Relaxed structures from a DFT study of H2O adsorbed on diamond(111), with one H on each top C atom

They can include metastable forms and reference structures, such as a clean host or a free molecule. Learned potentials proposed many of the starting structures, and made any amorphous part.

A slab (C96H34O), relaxed in r2SCAN+rVV10 with the first 48 atoms held:
131
Lattice="10.0616 0 0 -5.0308 8.7136 0 0 0 24" pbc="T T F"
H 1.258 0.726 5
H 3.773 0.726 5
H 6.288 0.726 5
H 8.804 0.726 5
H 0 2.905 5
H 2.515 2.905 5
H 5.031 2.905 5
H 7.546 2.905 5
H -1.258 5.083 5
H 1.258 5.083 5
H 3.773 5.083 5
H 6.288 5.083 5
H -2.515 7.261 5
H 0 7.261 5
H 2.515 7.261 5
H 5.031 7.261 5
C 1.258 0.726 6.101
C 3.773 0.726 6.101
C 6.288 0.726 6.101
C 8.804 0.726 6.101
C 0 2.905 6.101
C 2.515 2.905 6.101
C 5.031 2.905 6.101
C 7.546 2.905 6.101
C -1.258 5.083 6.101
C 1.258 5.083 6.101
C 3.773 5.083 6.101
C 6.288 5.083 6.101
C -2.515 7.261 6.101
C 0 7.261 6.101
C 2.515 7.261 6.101
C 5.031 7.261 6.101
C 0 0 6.615
C 2.515 0 6.615
C 5.031 0 6.615
C 7.546 0 6.615
C -1.258 2.178 6.615
C 1.258 2.178 6.615
C 3.773 2.178 6.615
C 6.288 2.178 6.615
C -2.515 4.357 6.615
C 0 4.357 6.615
C 2.515 4.357 6.615
C 5.031 4.357 6.615
C -3.773 6.535 6.615
C -1.258 6.535 6.615
C 1.258 6.535 6.615
C 3.773 6.535 6.615
C 0 0 8.155
C 2.515 0 8.155
C 5.03 0 8.155
C 7.546 0 8.155
C -1.258 2.178 8.155
C 1.258 2.178 8.155
C 3.773 2.178 8.156
C 6.288 2.178 8.155
C -2.515 4.357 8.155
C 0 4.357 8.155
C 2.515 4.357 8.155
C 5.031 4.357 8.155
C -3.773 6.535 8.155
C -1.258 6.535 8.155
C 1.258 6.535 8.155
C 3.773 6.535 8.155
C 0 1.452 8.668
C 2.515 1.452 8.668
C 5.031 1.452 8.668
C 7.546 1.452 8.668
C -1.258 3.631 8.668
C 1.258 3.631 8.668
C 3.773 3.631 8.668
C 6.288 3.631 8.668
C -2.516 5.809 8.668
C 0 5.809 8.668
C 2.515 5.809 8.667
C 5.031 5.809 8.668
C -3.773 7.987 8.668
C -1.258 7.987 8.668
C 1.258 7.987 8.667
C 3.773 7.987 8.668
C 0 1.452 10.214
C 2.515 1.452 10.216
C 5.031 1.452 10.216
C 7.546 1.453 10.215
C -1.258 3.631 10.215
C 1.258 3.63 10.215
C 3.773 3.63 10.216
C 6.289 3.631 10.215
C -2.516 5.809 10.215
C 0 5.809 10.215
C 2.515 5.808 10.215
C 5.031 5.809 10.215
C -3.773 7.988 10.214
C -1.258 7.987 10.215
C 1.257 7.988 10.215
C 3.774 7.988 10.216
C 1.257 0.726 10.704
C 3.773 0.726 10.703
C 6.289 0.726 10.702
C 8.804 0.727 10.702
C 0 2.904 10.703
C 2.515 2.904 10.703
C 5.031 2.905 10.703
C 7.546 2.905 10.703
C -1.258 5.083 10.703
C 1.257 5.083 10.702
C 3.774 5.083 10.702
C 6.289 5.083 10.703
C -2.516 7.261 10.703
C -0.001 7.261 10.702
C 2.515 7.261 10.697
C 5.032 7.261 10.703
H 1.254 0.724 11.807
H 3.772 0.726 11.807
H 6.289 0.727 11.807
H 8.808 0.737 11.806
H 0 2.902 11.807
H 2.515 2.904 11.807
H 5.031 2.905 11.807
H 7.547 2.904 11.806
H -1.258 5.083 11.807
H 1.258 5.082 11.806
H 3.774 5.084 11.807
H 6.288 5.084 11.807
H -2.518 7.262 11.807
H -0.001 7.261 11.806
H 2.503 7.254 11.804
H 5.043 7.259 11.806
H 3.558 7.868 13.443
O 4.132 8.145 14.164
H 3.629 7.949 14.959

A slab (C96H34O), relaxed in r2SCAN+rVV10 with the first 48 atoms held:
131
Lattice="10.0616 0 0 -5.0308 8.7136 0 0 0 24" pbc="T T F"
H 1.258 0.726 5
H 3.773 0.726 5
H 6.288 0.726 5
H 8.804 0.726 5
H 0 2.905 5
H 2.515 2.905 5
H 5.031 2.905 5
H 7.546 2.905 5
H -1.258 5.083 5
H 1.258 5.083 5
H 3.773 5.083 5
H 6.288 5.083 5
H -2.515 7.261 5
H 0 7.261 5
H 2.515 7.261 5
H 5.031 7.261 5
C 1.258 0.726 6.101
C 3.773 0.726 6.101
C 6.288 0.726 6.101
C 8.804 0.726 6.101
C 0 2.905 6.101
C 2.515 2.905 6.101
C 5.031 2.905 6.101
C 7.546 2.905 6.101
C -1.258 5.083 6.101
C 1.258 5.083 6.101
C 3.773 5.083 6.101
C 6.288 5.083 6.101
C -2.515 7.261 6.101
C 0 7.261 6.101
C 2.515 7.261 6.101
C 5.031 7.261 6.101
C 0 0 6.615
C 2.515 0 6.615
C 5.031 0 6.615
C 7.546 0 6.615
C -1.258 2.178 6.615
C 1.258 2.178 6.615
C 3.773 2.178 6.615
C 6.288 2.178 6.615
C -2.515 4.357 6.615
C 0 4.357 6.615
C 2.515 4.357 6.615
C 5.031 4.357 6.615
C -3.773 6.535 6.615
C -1.258 6.535 6.615
C 1.258 6.535 6.615
C 3.773 6.535 6.615
C 0 0 8.155
C 2.515 0 8.155
C 5.031 0 8.155
C 7.546 0 8.155
C -1.258 2.178 8.155
C 1.258 2.178 8.156
C 3.773 2.178 8.155
C 6.288 2.178 8.155
C -2.515 4.357 8.155
C 0 4.357 8.155
C 2.515 4.357 8.155
C 5.031 4.357 8.155
C -3.773 6.535 8.155
C -1.258 6.535 8.155
C 1.258 6.535 8.155
C 3.773 6.535 8.155
C 0 1.452 8.668
C 2.515 1.452 8.668
C 5.031 1.452 8.667
C 7.546 1.452 8.667
C -1.258 3.631 8.668
C 1.258 3.631 8.668
C 3.773 3.631 8.668
C 6.289 3.631 8.668
C -2.516 5.809 8.668
C 0 5.809 8.668
C 2.515 5.809 8.668
C 5.031 5.809 8.668
C -3.773 7.987 8.668
C -1.258 7.987 8.667
C 1.258 7.987 8.668
C 3.773 7.987 8.668
C 0 1.452 10.216
C 2.515 1.452 10.216
C 5.03 1.453 10.215
C 7.547 1.453 10.215
C -1.258 3.631 10.215
C 1.258 3.631 10.216
C 3.773 3.631 10.215
C 6.288 3.631 10.215
C -2.515 5.809 10.215
C 0 5.809 10.214
C 2.515 5.809 10.215
C 5.031 5.809 10.215
C -3.773 7.987 10.215
C -1.258 7.987 10.214
C 1.258 7.986 10.216
C 3.773 7.987 10.215
C 1.258 0.726 10.703
C 3.773 0.726 10.702
C 6.288 0.727 10.697
C 8.804 0.726 10.702
C 0 2.905 10.703
C 2.515 2.905 10.703
C 5.031 2.905 10.702
C 7.546 2.905 10.702
C -1.258 5.083 10.703
C 1.258 5.083 10.704
C 3.773 5.083 10.703
C 6.288 5.083 10.703
C -2.516 7.261 10.703
C -0.001 7.26 10.702
C 2.516 7.26 10.703
C 5.031 7.261 10.703
H 1.257 0.726 11.807
H 3.773 0.725 11.807
H 6.289 0.74 11.805
H 8.804 0.725 11.807
H 0 2.905 11.807
H 2.515 2.905 11.807
H 5.03 2.905 11.806
H 7.547 2.905 11.806
H -1.256 5.084 11.807
H 1.257 5.087 11.807
H 3.771 5.084 11.807
H 6.288 5.083 11.807
H -2.515 7.261 11.807
H -0.007 7.252 11.805
H 2.523 7.253 11.806
H 5.029 7.261 11.807
H 1.223 8.219 13.466
O 1.265 7.571 14.177
H 1.01 8.061 14.963

A slab (C96H34O), relaxed in r2SCAN+rVV10 with the first 48 atoms held:
131
Lattice="10.0616 0 0 -5.0308 8.7136 0 0 0 24" pbc="T T F"
H 1.258 0.726 5
H 3.773 0.726 5
H 6.288 0.726 5
H 8.804 0.726 5
H 0 2.905 5
H 2.515 2.905 5
H 5.031 2.905 5
H 7.546 2.905 5
H -1.258 5.083 5
H 1.258 5.083 5
H 3.773 5.083 5
H 6.288 5.083 5
H -2.515 7.261 5
H 0 7.261 5
H 2.515 7.261 5
H 5.031 7.261 5
C 1.258 0.726 6.101
C 3.773 0.726 6.101
C 6.288 0.726 6.101
C 8.804 0.726 6.101
C 0 2.905 6.101
C 2.515 2.905 6.101
C 5.031 2.905 6.101
C 7.546 2.905 6.101
C -1.258 5.083 6.101
C 1.258 5.083 6.101
C 3.773 5.083 6.101
C 6.288 5.083 6.101
C -2.515 7.261 6.101
C 0 7.261 6.101
C 2.515 7.261 6.101
C 5.031 7.261 6.101
C 0 0 6.615
C 2.515 0 6.615
C 5.031 0 6.615
C 7.546 0 6.615
C -1.258 2.178 6.615
C 1.258 2.178 6.615
C 3.773 2.178 6.615
C 6.288 2.178 6.615
C -2.515 4.357 6.615
C 0 4.357 6.615
C 2.515 4.357 6.615
C 5.031 4.357 6.615
C -3.773 6.535 6.615
C -1.258 6.535 6.615
C 1.258 6.535 6.615
C 3.773 6.535 6.615
C 0 0 8.155
C 2.515 0 8.155
C 5.031 0 8.155
C 7.546 0 8.155
C -1.258 2.178 8.155
C 1.258 2.178 8.155
C 3.773 2.178 8.155
C 6.288 2.178 8.155
C -2.515 4.357 8.155
C 0 4.357 8.155
C 2.515 4.357 8.155
C 5.031 4.357 8.155
C -3.773 6.535 8.155
C -1.258 6.535 8.155
C 1.258 6.535 8.155
C 3.773 6.535 8.155
C 0 1.452 8.667
C 2.515 1.452 8.667
C 5.031 1.452 8.668
C 7.546 1.452 8.668
C -1.258 3.631 8.668
C 1.258 3.631 8.668
C 3.773 3.631 8.668
C 6.288 3.631 8.668
C -2.515 5.809 8.668
C 0 5.809 8.668
C 2.515 5.809 8.668
C 5.031 5.809 8.668
C -3.773 7.987 8.668
C -1.258 7.987 8.668
C 1.258 7.987 8.668
C 3.773 7.987 8.668
C -0.001 1.453 10.214
C 2.516 1.452 10.216
C 5.031 1.452 10.214
C 7.546 1.452 10.215
C -1.258 3.631 10.215
C 1.258 3.631 10.216
C 3.773 3.631 10.215
C 6.289 3.631 10.215
C -2.515 5.809 10.214
C 0 5.809 10.216
C 2.515 5.809 10.216
C 5.031 5.809 10.216
C -3.773 7.986 10.215
C -1.257 7.987 10.215
C 1.257 7.987 10.216
C 3.773 7.987 10.216
C 1.257 0.726 10.697
C 3.774 0.726 10.701
C 6.288 0.726 10.703
C 8.804 0.726 10.702
C 0 2.905 10.702
C 2.515 2.905 10.702
C 5.031 2.904 10.702
C 7.546 2.904 10.703
C -1.258 5.083 10.703
C 1.257 5.083 10.703
C 3.773 5.083 10.703
C 6.289 5.083 10.703
C -2.515 7.26 10.703
C 0 7.261 10.704
C 2.515 7.261 10.703
C 5.031 7.261 10.703
H 1.247 0.731 11.805
H 3.784 0.726 11.805
H 6.287 0.726 11.807
H 8.803 0.726 11.807
H -0.001 2.905 11.806
H 2.516 2.905 11.807
H 5.031 2.903 11.806
H 7.546 2.905 11.807
H -1.259 5.085 11.807
H 1.257 5.084 11.807
H 3.773 5.083 11.807
H 6.29 5.084 11.807
H -2.512 7.251 11.805
H -0.003 7.263 11.808
H 2.515 7.261 11.807
H 5.032 7.26 11.807
H 2.355 0.115 13.468
O -2.232 8.374 14.191
H 2.491 0.11 14.982

A slab (C96H34O), relaxed in r2SCAN+rVV10 with the first 48 atoms held:
131
Lattice="10.0616 0 0 -5.0308 8.7136 0 0 0 24" pbc="T T F"
H 1.258 0.726 5
H 3.773 0.726 5
H 6.288 0.726 5
H 8.804 0.726 5
H 0 2.905 5
H 2.515 2.905 5
H 5.031 2.905 5
H 7.546 2.905 5
H -1.258 5.083 5
H 1.258 5.083 5
H 3.773 5.083 5
H 6.288 5.083 5
H -2.515 7.261 5
H 0 7.261 5
H 2.515 7.261 5
H 5.031 7.261 5
C 1.258 0.726 6.101
C 3.773 0.726 6.101
C 6.288 0.726 6.101
C 8.804 0.726 6.101
C 0 2.905 6.101
C 2.515 2.905 6.101
C 5.031 2.905 6.101
C 7.546 2.905 6.101
C -1.258 5.083 6.101
C 1.258 5.083 6.101
C 3.773 5.083 6.101
C 6.288 5.083 6.101
C -2.515 7.261 6.101
C 0 7.261 6.101
C 2.515 7.261 6.101
C 5.031 7.261 6.101
C 0 0 6.615
C 2.515 0 6.615
C 5.031 0 6.615
C 7.546 0 6.615
C -1.258 2.178 6.615
C 1.258 2.178 6.615
C 3.773 2.178 6.615
C 6.288 2.178 6.615
C -2.515 4.357 6.615
C 0 4.357 6.615
C 2.515 4.357 6.615
C 5.031 4.357 6.615
C -3.773 6.535 6.615
C -1.258 6.535 6.615
C 1.258 6.535 6.615
C 3.773 6.535 6.615
C 0 0 8.155
C 2.515 0 8.155
C 5.031 0 8.155
C 7.546 0 8.155
C -1.258 2.178 8.155
C 1.258 2.178 8.155
C 3.773 2.178 8.155
C 6.288 2.178 8.155
C -2.516 4.357 8.155
C 0 4.357 8.155
C 2.515 4.357 8.155
C 5.031 4.357 8.155
C -3.773 6.535 8.155
C -1.258 6.535 8.155
C 1.258 6.535 8.155
C 3.773 6.535 8.155
C 0 1.452 8.668
C 2.515 1.452 8.668
C 5.031 1.452 8.668
C 7.546 1.452 8.668
C -1.258 3.631 8.667
C 1.258 3.631 8.668
C 3.773 3.631 8.668
C 6.288 3.631 8.668
C -2.516 5.809 8.667
C 0 5.809 8.667
C 2.516 5.809 8.668
C 5.031 5.809 8.668
C -3.773 7.987 8.668
C -1.258 7.987 8.668
C 1.258 7.987 8.668
C 3.773 7.987 8.668
C 0 1.452 10.214
C 2.515 1.452 10.216
C 5.031 1.452 10.216
C 7.546 1.452 10.216
C -1.258 3.63 10.215
C 1.258 3.63 10.215
C 3.773 3.631 10.216
C 6.288 3.63 10.215
C -2.517 5.81 10.214
C 0.001 5.809 10.215
C 2.516 5.809 10.214
C 5.03 5.809 10.215
C -3.774 7.988 10.215
C -1.258 7.988 10.216
C 1.258 7.987 10.216
C 3.773 7.987 10.215
C 1.258 0.726 10.703
C 3.773 0.726 10.703
C 6.288 0.726 10.703
C 8.804 0.726 10.703
C 0.001 2.904 10.702
C 2.515 2.905 10.704
C 5.03 2.905 10.703
C 7.546 2.904 10.703
C -1.258 5.083 10.697
C 1.259 5.083 10.702
C 3.773 5.083 10.703
C 6.288 5.083 10.702
C -2.516 7.262 10.702
C 0 7.261 10.702
C 2.515 7.261 10.703
C 5.031 7.261 10.703
H 1.256 0.728 11.807
H 3.772 0.727 11.807
H 6.289 0.726 11.807
H 8.805 0.727 11.807
H 0.004 2.894 11.805
H 2.512 2.906 11.808
H 5.03 2.905 11.807
H 7.546 2.903 11.807
H -1.27 5.089 11.804
H 1.268 5.084 11.805
H 3.771 5.083 11.807
H 6.288 5.083 11.806
H -2.516 7.262 11.806
H 0.001 7.262 11.807
H 2.515 7.26 11.806
H 5.03 7.261 11.807
H -0.195 4.48 13.435
O 0.312 4.151 14.185
H -0.131 4.522 14.953

A slab (C96H34O), relaxed in r2SCAN+rVV10 with the first 48 atoms held:
131
Lattice="10.0616 0 0 -5.0308 8.7136 0 0 0 24" pbc="T T F"
H 1.258 0.726 5
H 3.773 0.726 5
H 6.288 0.726 5
H 8.804 0.726 5
H 0 2.905 5
H 2.515 2.905 5
H 5.031 2.905 5
H 7.546 2.905 5
H -1.258 5.083 5
H 1.258 5.083 5
H 3.773 5.083 5
H 6.288 5.083 5
H -2.515 7.261 5
H 0 7.261 5
H 2.515 7.261 5
H 5.031 7.261 5
C 1.258 0.726 6.101
C 3.773 0.726 6.101
C 6.288 0.726 6.101
C 8.804 0.726 6.101
C 0 2.905 6.101
C 2.515 2.905 6.101
C 5.031 2.905 6.101
C 7.546 2.905 6.101
C -1.258 5.083 6.101
C 1.258 5.083 6.101
C 3.773 5.083 6.101
C 6.288 5.083 6.101
C -2.515 7.261 6.101
C 0 7.261 6.101
C 2.515 7.261 6.101
C 5.031 7.261 6.101
C 0 0 6.615
C 2.515 0 6.615
C 5.031 0 6.615
C 7.546 0 6.615
C -1.258 2.178 6.615
C 1.258 2.178 6.615
C 3.773 2.178 6.615
C 6.288 2.178 6.615
C -2.515 4.357 6.615
C 0 4.357 6.615
C 2.515 4.357 6.615
C 5.031 4.357 6.615
C -3.773 6.535 6.615
C -1.258 6.535 6.615
C 1.258 6.535 6.615
C 3.773 6.535 6.615
C 0 0 8.155
C 2.515 0 8.155
C 5.031 0 8.155
C 7.546 0 8.155
C -1.258 2.178 8.155
C 1.258 2.178 8.155
C 3.773 2.178 8.155
C 6.288 2.178 8.155
C -2.516 4.357 8.155
C 0 4.357 8.155
C 2.515 4.357 8.155
C 5.031 4.357 8.155
C -3.773 6.535 8.155
C -1.258 6.535 8.155
C 1.258 6.535 8.155
C 3.773 6.535 8.155
C 0 1.452 8.668
C 2.515 1.452 8.668
C 5.031 1.452 8.668
C 7.546 1.452 8.668
C -1.258 3.631 8.667
C 1.258 3.631 8.668
C 3.773 3.631 8.668
C 6.288 3.631 8.668
C -2.516 5.809 8.667
C 0 5.809 8.667
C 2.516 5.809 8.668
C 5.031 5.809 8.668
C -3.773 7.987 8.668
C -1.258 7.987 8.668
C 1.258 7.987 8.668
C 3.773 7.987 8.668
C 0 1.452 10.214
C 2.515 1.452 10.216
C 5.031 1.452 10.215
C 7.546 1.452 10.215
C -1.258 3.629 10.215
C 1.258 3.63 10.215
C 3.773 3.631 10.215
C 6.288 3.63 10.215
C -2.517 5.81 10.214
C 0.001 5.809 10.215
C 2.516 5.809 10.214
C 5.03 5.809 10.215
C -3.774 7.988 10.215
C -1.258 7.988 10.215
C 1.258 7.987 10.215
C 3.773 7.987 10.215
C 1.258 0.726 10.703
C 3.773 0.726 10.703
C 6.288 0.726 10.703
C 8.804 0.726 10.703
C 0.001 2.904 10.702
C 2.515 2.905 10.704
C 5.03 2.905 10.703
C 7.546 2.904 10.703
C -1.258 5.083 10.697
C 1.259 5.083 10.702
C 3.773 5.083 10.703
C 6.288 5.083 10.702
C -2.516 7.262 10.702
C 0 7.261 10.702
C 2.515 7.261 10.703
C 5.031 7.261 10.703
H 1.256 0.728 11.807
H 3.772 0.727 11.807
H 6.289 0.726 11.807
H 8.805 0.727 11.806
H 0.004 2.894 11.805
H 2.512 2.906 11.808
H 5.03 2.905 11.807
H 7.547 2.903 11.807
H -1.27 5.089 11.804
H 1.268 5.083 11.806
H 3.771 5.083 11.807
H 6.288 5.083 11.806
H -2.516 7.262 11.806
H 0.001 7.262 11.807
H 2.515 7.26 11.806
H 5.03 7.262 11.807
H -0.215 4.475 13.443
O 0.254 4.08 14.185
H -0.104 4.525 14.957
